Relaxed structures from a DFT study of Co on Ru's site in Ru (P63/mmc)

They can include metastable forms and reference structures, such as a clean host or a free molecule. Learned potentials proposed many of the starting structures, and made any amorphous part.

A periodic cell (CoRu95, net moment 1.4 μB), relaxed in r2SCAN:
96
Lattice="10.8159 0 0 -5.4079 9.3668 0 0 0 12.7865" pbc="T T T"
Co 0 1.561 1.066
Ru 2.694 1.563 1.066
Ru 5.408 1.563 1.066
Ru 8.122 1.563 1.066
Ru -1.348 3.893 1.066
Ru 1.348 3.893 1.066
Ru 4.056 3.903 1.066
Ru 6.76 3.903 1.066
Ru -2.705 6.244 1.066
Ru 0 6.248 1.066
Ru 2.705 6.244 1.066
Ru 5.408 6.245 1.066
Ru -4.063 8.594 1.066
Ru -1.349 8.585 1.066
Ru 1.349 8.585 1.066
Ru 4.063 8.594 1.066
Ru 1.337 0.789 3.188
Ru 4.057 0.78 3.194
Ru 6.759 0.78 3.194
Ru 9.479 0.789 3.188
Ru 0 3.105 3.188
Ru 2.704 3.122 3.193
Ru 5.408 3.122 3.198
Ru 8.112 3.122 3.193
Ru -1.352 5.465 3.194
Ru 1.352 5.465 3.194
Ru 4.056 5.464 3.198
Ru 6.76 5.464 3.198
Ru -2.703 7.805 3.194
Ru 0 7.806 3.199
Ru 2.703 7.805 3.194
Ru 5.408 7.806 3.193
Ru 0 1.561 5.327
Ru 2.701 1.559 5.323
Ru 5.408 1.561 5.327
Ru 8.115 1.559 5.323
Ru -1.348 3.902 5.323
Ru 1.348 3.902 5.323
Ru 4.054 3.902 5.327
Ru 6.762 3.902 5.327
Ru -2.704 6.245 5.327
Ru 0 6.244 5.327
Ru 2.704 6.245 5.327
Ru 5.408 6.246 5.327
Ru -4.055 8.59 5.323
Ru -1.353 8.587 5.327
Ru 1.353 8.587 5.327
Ru 4.055 8.59 5.323
Ru 1.351 0.781 7.459
Ru 4.055 0.782 7.459
Ru 6.761 0.782 7.459
Ru 9.464 0.781 7.459
Ru 0 3.122 7.459
Ru 2.703 3.121 7.459
Ru 5.408 3.122 7.459
Ru 8.113 3.121 7.459
Ru -1.352 5.462 7.459
Ru 1.352 5.462 7.459
Ru 4.056 5.464 7.459
Ru 6.76 5.464 7.459
Ru -2.706 7.806 7.459
Ru 0 7.806 7.459
Ru 2.706 7.806 7.459
Ru 5.408 7.807 7.459
Ru 0 1.561 9.591
Ru 2.701 1.559 9.595
Ru 5.408 1.561 9.591
Ru 8.115 1.559 9.595
Ru -1.348 3.902 9.595
Ru 1.348 3.902 9.595
Ru 4.054 3.902 9.591
Ru 6.762 3.902 9.591
Ru -2.704 6.245 9.591
Ru 0 6.244 9.591
Ru 2.704 6.245 9.591
Ru 5.408 6.246 9.591
Ru -4.055 8.59 9.595
Ru -1.353 8.587 9.591
Ru 1.353 8.587 9.591
Ru 4.055 8.59 9.595
Ru 1.337 0.789 11.73
Ru 4.057 0.78 11.723
Ru 6.759 0.78 11.723
Ru 9.479 0.789 11.73
Ru 0 3.105 11.73
Ru 2.704 3.122 11.725
Ru 5.408 3.122 11.719
Ru 8.112 3.122 11.725
Ru -1.352 5.465 11.723
Ru 1.352 5.465 11.723
Ru 4.056 5.464 11.719
Ru 6.76 5.464 11.719
Ru -2.703 7.805 11.723
Ru 0 7.806 11.719
Ru 2.703 7.805 11.723
Ru 5.408 7.806 11.725
